Relaxed structures: amorphous Si75Al10Ti9B6 oxide

A learned potential made each cell by melting and quenching, and DFT then relaxed it at 0 K.

A cell of the glass, with its volume free (Al4B2O67Si26Ti3), relaxed in r2SCAN+rVV10:
102
Lattice="11.5103 0 0 0 11.5103 0 0 0 11.5103" pbc="T T T"
O 0.936 5.15 0.045
O 10.813 1.144 0.122
Si 5.995 1.708 0.143
O 6.578 3.223 0.128
O 0.278 10.187 0.264
O 8.426 10.37 0.298
Si 7.924 4.056 0.501
O 9.238 3.121 0.616
O 2.635 8.591 0.729
Si 1.601 3.856 0.821
Si 10.461 2.268 1.206
Si 3.27 7.224 1.201
O 0.305 3.144 1.435
O 7.329 8.275 1.64
O 6.044 1.245 1.719
Si 8.293 9.602 1.693
O 4.753 7.302 1.751
O 7.711 4.759 1.964
O 2.659 3.997 2.086
O 9.816 9.301 2.089
O 2.139 6.53 2.158
Si 6.035 7.827 2.548
O 10.085 1.642 2.643
O 7.743 10.54 2.909
O 0.041 7.801 2.968
O 5.062 3.72 3.224
O 5.482 9.258 3.165
Ti 5.836 1.859 3.385
Si 3.549 4.272 3.411
Si 1.187 6.826 3.443
O 6.446 6.559 3.481
Si 10.445 8.831 3.478
Ti 6.941 4.762 3.63
O 7.205 2.812 3.857
Si 6.547 10.206 3.947
O 0.874 1.544 3.963
O 3.804 5.756 3.956
Si 10.802 1.821 4.087
O 0.532 5.476 4.09
O 4.003 1.328 4.239
O 9.276 8.078 4.325
O 11.085 9.976 4.445
O 6.166 0.188 4.508
O 10.531 3.354 4.585
O 2.078 7.566 4.583
Al 2.364 1.726 4.746
O 2.766 3.582 4.76
O 10.096 0.792 5.127
O 6.967 9.192 5.132
Si 11.207 4.652 5.247
Si 3.355 6.757 5.154
O 7.652 5.056 5.339
Al 4.735 0.386 5.601
O 4.539 7.687 5.616
Si 8.395 8.62 5.585
Si 10.398 10.814 5.674
O 4.313 10.274 5.776
O 10.117 5.548 6.019
O 9.102 9.956 6.144
Si 2.401 4.275 6.315
O 2.33 1.279 6.416
O 0.801 4.158 6.354
O 2.89 5.792 6.363
Si 8.563 5.765 6.488
O 8.285 7.379 6.596
Si 4.488 8.958 6.635
O 4.828 1.346 7.044
O 11.182 10.906 7.077
O 3.209 3.48 7.432
Si 3.371 1.839 7.532
O 3.104 8.822 7.534
O 5.712 8.856 7.64
O 8.354 5.3 8.049
Si 10.621 10.521 8.556
O 10.847 8.881 8.715
B 2.966 8.666 8.853
O 9.07 10.787 8.961
O 3.018 1.49 9.059
O 11.197 6.044 9.098
Al 5.833 8.179 9.207
O 6.508 6.625 9.443
Si 7.979 6.018 9.486
O 2.247 6.236 9.453
Si 10.564 7.535 9.507
O 4.012 7.778 9.53
O 0.071 11.414 9.492
O 2.044 9.171 9.635
O 9.015 7.293 9.773
B 3.347 6.695 10.14
O 6.482 9.487 10.124
Ti 7.696 10.754 10.225
Si 0.844 6.049 10.251
O 6.853 0.812 10.635
Si 2.955 1.692 10.651
O 8.193 5.049 10.763
O 0.221 7.552 10.809
Si 0.381 0.097 11.065
O 2.353 3.136 11.104
Al 1.334 8.99 11.214
O 1.922 0.612 11.256
O 4.434 1.619 11.262
O 3.545 6.256 11.394

A cell of the glass, with its volume free (Al3B3O67Si26Ti3), relaxed in r2SCAN+rVV10:
102
Lattice="11.5393 0 0 0 11.5393 0 0 0 11.5393" pbc="T T T"
O 11.308 10.306 0.143
O 8.49 0.86 0.246
O 0.932 5.486 0.153
O 10.058 2.965 0.306
O 5.438 4.82 0.361
Al 9.828 6.197 0.41
O 1.31 8.392 0.669
Si 0.364 0.115 0.802
O 4.268 1.158 0.953
O 4.718 7.172 1.045
Si 9.484 1.733 1.168
O 8.299 6.191 1.168
Si 4.55 8.778 1.153
O 10.738 0.852 1.649
Si 0.924 5.546 1.74
Si 5.125 5.742 1.659
O 1.566 11.497 1.889
O 5.767 9.469 1.993
O 10.887 5.838 2.083
Si 1.867 8.262 2.168
O 3.307 8.982 2.172
B 4.639 1.109 2.257
O 1.404 4.108 2.304
O 8.555 2.153 2.444
O 1.885 6.65 2.425
O 3.964 4.956 2.541
O 5.946 1.328 2.608
O 6.294 5.929 2.746
Si 7.856 6.393 2.679
O 7.946 11.099 2.658
Si 7.492 1.089 3.034
O 7.997 8.034 2.981
Ti 7.148 9.554 3.127
O 3.67 0.913 3.23
Si 2.056 0.58 3.304
O 1.063 8.897 3.399
O 1.294 1.958 3.718
Si 1.025 3.524 3.748
O 8.69 5.61 3.783
Al 10.395 5.624 3.917
Si 3.92 4.717 4.131
O 11.205 4.098 4.283
O 4.741 3.398 4.531
O 1.729 11.127 4.522
O 7.529 1.169 4.656
O 2.288 4.225 4.813
Si 1.413 9.569 4.839
O 4.295 6.064 4.897
O 11.01 6.83 4.983
O 7.034 10.066 5.034
O 5.194 0.297 5.493
Si 6.795 0.067 5.58
O 6.527 7.511 5.559
O 2.768 9.022 5.574
Ti 4.608 1.984 5.703
O 0.145 9.287 5.783
O 9.167 8.553 5.859
Si 10.65 8.013 6.015
Si 5.312 6.632 6.06
O 2.869 2.08 6.167
Al 7.539 8.735 6.26
Si 2.319 3.57 6.475
O 5.857 5.324 6.853
O 4.389 7.516 7.043
O 7.278 0.281 7.075
Si 3.078 8.441 7.06
O 5.396 2.712 7.161
O 0.897 3.509 7.214
O 3.419 4.423 7.291
O 1.817 7.582 7.517
O 10.816 7.538 7.589
Si 5.034 4.218 7.669
O 7.209 9.382 7.852
O 3.287 9.533 8.232
Si 6.947 10.878 8.368
Si 0.573 7.512 8.534
Si 0.569 2.898 8.723
O 1.162 1.385 8.78
O 5.421 11.044 8.923
O 10.568 3.058 9.131
O 5.316 4.435 9.231
O 0.847 6.092 9.251
O 7.826 0.068 9.513
O 0.549 8.669 9.689
Ti 3.95 10.355 9.666
O 1.482 3.67 9.808
O 2.732 0.091 10.029
B 1.585 0.825 9.966
O 8.182 2.775 10.032
Si 1.652 5.188 10.287
Si 9.601 3.546 10.368
Si 7.614 1.319 10.511
O 3.246 5.381 10.507
Si 4.526 4.384 10.634
O 9.683 5.119 10.578
O 6.059 1.488 10.936
O 4.093 2.845 10.907
O 0.836 1.038 11.096
Si 0.05 8.764 11.247
O 4.353 9.417 11.22
B 4.845 1.827 11.431
O 10.386 7.767 11.509

A cell of the glass, with its volume free (Al3BO66Si26Ti4), relaxed in r2SCAN+rVV10:
100
Lattice="10.9839 0 0 0 10.9839 0 0 0 10.9839" pbc="T T T"
O 10.733 2.569 0.272
O 7.161 3.386 0.429
O 9.24 8.83 0.431
O 4.384 1.251 0.469
O 8.269 6.401 0.473
O 10.909 6.728 0.635
Si 4.351 10.601 0.583
Al 5.647 4.123 0.787
O 2.278 2.732 0.876
Si 1.431 10.174 0.979
Si 1.309 7.344 1.149
Ti 8.012 10.058 1.057
O 9.029 0.556 1.234
O 5.851 5.726 1.335
O 0.614 0.454 1.446
Si 10.338 1.484 1.429
O 2.988 10.216 1.387
O 5.603 10.159 1.448
Si 3.594 2.125 1.621
Si 7.164 6.556 1.626
O 6.788 8.163 1.699
O 0.932 8.815 1.675
O 4.61 3.418 2.218
O 2.011 6.494 2.317
O 10.169 2.311 2.798
Si 6.032 9.211 2.812
O 3.411 1.17 2.895
O 0.241 4.774 2.919
O 7.847 6.15 3.048
O 7.354 10.222 3.02
Si 1.144 5.942 3.637
O 4.555 9.446 3.577
Si 10.916 3.386 3.714
Si 4.84 4.093 3.825
O 4.567 5.708 3.871
O 9.065 8.35 3.889
Si 4.074 0.085 3.993
O 6.381 8.01 4.138
O 1.323 2.704 4.24
Si 7.928 7.281 4.198
O 5.488 0.733 4.308
O 6.347 3.861 4.295
Al 7.171 0.319 4.438
O 0.452 7.177 4.357
O 7.95 1.834 4.634
O 0.142 10.329 4.575
O 3.805 3.335 4.792
O 2.01 5.166 4.781
Ti 4.739 7.16 4.95
O 10.183 3.92 5.036
Ti 10.532 8.718 4.992
O 2.988 10.851 5.113
Si 2.267 3.615 5.211
Si 7.109 2.934 5.418
O 8.036 6.627 5.661
O 3.232 7.553 5.838
O 7.511 10.31 5.763
Al 1.416 10.657 5.769
O 5.958 2.421 6.447
O 8.096 3.736 6.423
O 5.596 6.552 6.386
O 1.192 8.993 6.424
Si 9.694 3.871 6.559
O 9.571 8.831 6.551
O 1.927 3.322 6.761
Si 7.089 6.9 6.964
Si 2.156 7.875 7.006
Si 8.202 9.575 6.97
O 1.207 0.764 7.074
O 10.445 2.703 7.392
O 9.959 5.249 7.387
O 7.138 8.425 7.467
Si 1.013 2.233 7.619
O 1.435 6.57 7.701
Si 5.769 2.395 8.037
O 7.543 5.986 8.194
O 8.492 10.586 8.201
O 4.276 2.918 8.408
O 2.914 8.465 8.357
O 6.16 0.914 8.588
Si 9.055 5.64 8.671
O 6.708 3.458 8.821
O 3.554 5.163 8.789
Si 7.591 0.446 9.219
O 1.425 2.319 9.214
B 4.135 3.966 9.278
Ti 2.059 5.926 9.276
O 9.697 6.953 9.394
O 8.424 1.749 9.709
O 8.99 4.365 9.67
Si 2.75 8.969 9.858
Si 7.848 3.249 9.966
O 1.25 4.643 10.246
O 4.156 9.692 10.219
O 1.501 9.909 10.322
O 7.246 10.489 10.493
Si 1.181 3.038 10.649
O 4.444 3.95 10.573
O 2.32 7.475 10.707
Si 9.522 7.292 10.978

A cell of the glass, with its volume free (Al4B2O67Si26Ti3), relaxed in r2SCAN+rVV10:
102
Lattice="11.5656 0 0 0 11.5656 0 0 0 11.5656" pbc="T T T"
O 7.474 3.755 0.205
Si 4.744 6.476 0.17
Si 2.871 10.847 0.162
Si 11.538 10.741 0.296
Si 0.764 6.752 0.368
Si 6.14 2.78 0.555
O 6.379 6.316 0.578
O 10.826 7.215 0.742
O 11.177 0.661 0.838
O 1.471 10.404 0.808
Si 5.606 10.094 0.867
O 10.533 9.749 1.095
Si 6.873 4.869 1.235
O 5.703 8.493 1.187
O 4.121 10.68 1.195
O 6.48 1.42 1.275
O 8.937 0.64 1.459
O 4.009 6.311 1.574
O 5.622 3.903 1.678
O 1.459 6.325 1.767
Si 10.244 8.321 1.778
B 10.244 0.656 1.851
O 8.608 8.162 1.918
O 6.793 10.603 1.852
Si 7.486 0.473 2.126
Ti 6.932 7.568 2.196
O 7.689 5.566 2.426
Si 2.816 6.08 2.645
O 10.615 0.584 3.157
O 10.971 8.132 3.234
O 2.611 4.627 3.292
O 7.601 0.736 3.702
O 1.164 2.051 3.713
O 5.917 7.705 3.71
O 8.789 3.108 3.752
Al 8.6 4.826 3.821
O 10.056 5.743 3.772
O 3.269 7.128 3.824
O 1.453 10.973 3.792
Si 0.456 0.634 4.017
Al 1.511 3.632 4.125
O 4.017 9.648 4.162
Si 4.456 8.135 4.32
Si 10.305 7.184 4.399
Si 8.143 1.944 4.657
O 8.925 8.012 4.732
Al 2.617 10.386 4.922
O 7.535 5.314 5.071
O 6.806 2.493 5.365
O 0.674 4.327 5.455
O 11.505 0.525 5.57
O 9.388 10.416 5.812
O 9.072 1.403 5.883
O 10.97 7.017 5.902
O 2.079 9.024 6.021
Si 8.647 9.011 5.978
O 7.028 9.092 6.023
O 2.97 0.079 6.098
O 4.626 7.934 6.053
Si 10.105 0.226 6.304
O 2.318 6.193 6.43
B 6.283 2.947 6.51
O 2.865 3.637 6.474
Si 1.652 4.74 6.647
Si 7.504 5.361 6.652
O 5.123 2.311 6.912
Si 6.094 8.111 6.907
Ti 2.787 7.822 7.022
O 6.812 3.996 7.228
O 9.015 5.614 7.227
O 6.585 6.609 7.152
Si 10.036 6.878 7.26
O 9.183 8.265 7.335
Si 3.813 2.93 7.566
Si 2.878 0.14 7.671
O 10.449 0.079 7.892
O 1.044 4.711 8.168
O 2.882 1.737 8.285
O 5.986 8.86 8.323
O 1.507 11.096 8.294
O 4.274 11.21 8.359
O 10.966 6.72 8.567
O 3.5 8.649 8.558
O 4.229 3.957 8.715
O 1.947 7.076 8.945
Si 0.096 0.08 8.975
Si 0.717 5.979 9.137
Ti 4.872 9.854 9.337
O 0.402 1.552 9.533
Al 1.997 1.884 10.053
Si 2.786 8.138 10.061
O 11.365 10.644 10.243
Si 4.094 3.751 10.317
O 3.15 9.766 10.5
O 2.576 3.389 10.621
O 0.612 5.647 10.721
O 4.23 7.566 10.68
O 5.831 10.332 10.839
O 5.143 2.61 10.871
O 4.574 5.124 10.92
O 2.762 0.693 11.02
O 1.678 7.914 11.266

A cell of the glass, with its volume free (Al4B2O67Si26Ti3), relaxed in r2SCAN+rVV10:
102
Lattice="11.5189 0 0 0 11.5189 0 0 0 11.5189" pbc="T T T"
O 9.685 2.231 0.033
O 5.642 6.514 0.171
O 9.567 8.398 0.172
O 8.282 10.687 0.308
O 9.127 5.518 0.448
O 0.69 8.033 0.545
O 3.006 5.458 0.584
O 3.371 8.204 0.61
O 1.662 2.938 0.961
Si 0.933 1.587 1.35
Ti 4.398 6.961 1.406
Al 1.762 4.528 1.524
O 0.071 5.119 1.496
Si 1.995 8.336 1.459
Si 9.573 2.083 1.649
Si 10.036 5.002 1.647
Si 8.365 10.943 1.929
O 8.425 1.063 2.124
O 1.984 9.772 2.102
O 11.053 1.762 2.209
O 9.286 3.633 2.178
O 1.887 0.742 2.325
O 9.882 10.483 2.355
O 5.348 7.76 2.613
O 2.279 7.234 2.666
O 7.254 10.118 2.692
O 2.418 4.725 3.124
O 9.613 5.748 3.192
O 10.857 8.246 3.243
Si 1.921 10.927 3.221
O 7.125 4.263 3.533
Al 6.4 8.866 3.588
Si 10.645 9.84 3.601
Si 2.026 6.085 3.846
Si 8.63 4.511 4.007
O 0.504 10.603 3.955
Si 10.632 6.894 4.074
O 0.46 6.094 4.25
O 3.109 10.966 4.28
O 7.582 7.828 4.355
O 9.567 3.377 4.685
O 5.365 9.646 4.716
O 9.784 9.919 4.967
O 5.26 0.768 5.088
Al 6.337 4.68 5.068
O 2.798 6.375 5.204
Si 4.463 10.859 5.195
O 7.777 1.621 5.424
O 8.048 5.438 5.413
O 5.351 6.014 5.425
O 9.885 7.109 5.452
Si 8.243 7.137 5.624
O 10.182 0.884 5.738
Si 9.235 2.196 5.779
O 5.836 3.269 5.889
Si 6.24 1.715 5.951
Si 9.973 10.873 6.248
Si 4.004 6.169 6.257
O 4.017 10.662 6.748
O 7.916 7.741 7.055
O 9.458 2.923 7.208
O 3.979 7.456 7.226
O 3.748 4.89 7.25
O 8.732 10.537 7.276
O 11.165 10.507 7.31
O 6.325 1.16 7.485
O 11.431 5.319 7.918
Al 7.638 9.239 7.886
O 4.139 2.381 8.111
O 5.996 9.529 8.16
Si 4.554 10.214 8.214
O 1.539 7.428 8.323
Ti 10.395 3.899 8.413
Si 4.318 3.953 8.426
Si 3.124 7.749 8.566
Si 5.285 1.385 8.708
O 5.883 4.242 8.873
O 3.424 9.278 8.925
Ti 10.219 10.439 8.879
Si 0.531 6.353 9.002
O 4.648 0.003 9.185
O 9.202 4.731 9.419
O 10.083 0.555 9.541
O 8.564 9.423 9.476
O 11.3 2.826 9.553
O 3.517 4.149 9.827
O 3.594 6.76 9.77
B 6.384 3.448 9.904
O 10.909 7.119 9.861
O 6.055 2.121 9.953
O 1.321 5.497 10.132
O 11.269 9.651 10.122
O 7.524 6.574 10.244
Si 10.808 1.621 10.524
Si 2.899 5.473 10.469
Si 8.252 5.184 10.626
O 7.203 3.975 10.868
Si 11.027 8.292 10.98
B 6.648 7.2 11.095
Si 8.3 9.25 11.099
O 0.439 0.924 11.438
O 6.878 8.521 11.375

A cell of the glass, with its volume free (Al3B3O67Si26Ti3), relaxed in r2SCAN+rVV10:
102
Lattice="11.3353 0 0 0 11.3353 0 0 0 11.3353" pbc="T T T"
O 6.005 3.864 0.173
O 10.363 5.891 0.187
O 3.382 6.139 0.68
Si 10.087 9.256 0.738
O 9.032 1.13 0.84
O 4.394 10.464 1.021
O 6.386 8.52 1.095
O 1.151 0.407 1.165
O 11.113 8.133 1.202
Si 10.871 6.543 1.571
Si 6.304 3.828 1.787
O 9.423 9.91 2.036
O 6.918 2.336 2.079
Ti 5.067 9.237 2.142
Si 8.422 1.756 2.221
O 7.358 4.989 2.207
O 0.94 6.128 2.207
Al 2.631 6.493 2.179
O 3.36 8.25 2.516
O 9.604 6.446 2.609
O 4.959 3.923 2.664
Si 1.114 0.222 2.751
O 9.39 2.908 2.754
O 1.487 10.029 3.214
O 10.942 0.372 3.28
O 8.349 0.521 3.292
O 2.171 1.29 3.309
Si 8.279 5.807 3.283
Si 9.595 10.811 3.369
O 3.388 5.854 3.556
O 4.094 10.368 3.563
Si 2.843 9.333 3.673
O 6.304 9.477 3.727
O 7.318 7.009 3.815
Si 4.178 4.553 3.954
Al 9.461 3.352 4.391
O 3.101 3.47 4.528
O 8.762 4.891 4.535
Si 2.771 1.909 4.682
Si 6.692 8.184 4.695
O 9.652 9.867 4.665
Ti 5.367 11.183 4.916
O 4.19 1.209 5.062
O 5.275 4.924 5.104
O 2.823 8.695 5.154
O 10.192 2.104 5.279
O 5.286 7.73 5.4
O 6.903 0.406 5.746
O 1.574 1.631 5.747
O 7.681 8.651 5.872
Si 4.158 8.653 6.115
Si 9.141 9.312 6.102
O 4.788 10.146 6.214
Si 0.118 2.12 6.272
O 7.106 3.555 6.532
O 0.232 3.708 6.597
O 10.128 8.171 6.679
Ti 5.758 4.798 6.816
O 2.776 5.952 7.064
O 8.93 10.604 7.075
Si 7.673 0.295 7.176
O 11.121 1.261 7.606
O 4.232 4.133 7.574
O 3.726 8.261 7.607
O 8.088 1.777 7.73
B 7.356 2.93 7.705
B 3.014 4.725 7.678
O 6.369 6.268 7.749
O 1.109 7.99 7.789
O 11.077 5.803 7.928
Si 10.919 7.443 7.91
Si 2.521 7.256 8.012
Si 0.407 4.345 8.072
O 6.647 11.086 8.295
O 1.996 4.194 8.417
O 6.762 3.536 8.821
Si 11.008 1.723 9.149
O 11.037 3.358 9.163
Si 6.561 6.604 9.332
O 10.155 7.753 9.264
O 2.653 6.781 9.543
O 6.731 8.208 9.699
O 4.595 10.78 9.795
Si 6.12 11.322 9.787
O 9.676 1.216 9.903
O 0.865 0.986 9.966
O 7.897 5.966 9.965
O 5.178 6.165 10.063
O 6.142 1.511 10.289
Si 6.772 3 10.376
Al 9.367 6.749 10.419
Si 3.827 6.818 10.665
O 2.183 10.18 10.72
O 8.321 2.918 10.826
O 7.075 10.5 10.838
O 4.095 8.409 10.919
Si 3.761 9.976 10.904
B 9.025 1.754 10.967
Si 0.905 11.121 11.042
Si 7.203 8.912 11.071
O 10.861 10.256 11.074
O 8.796 8.449 11.327
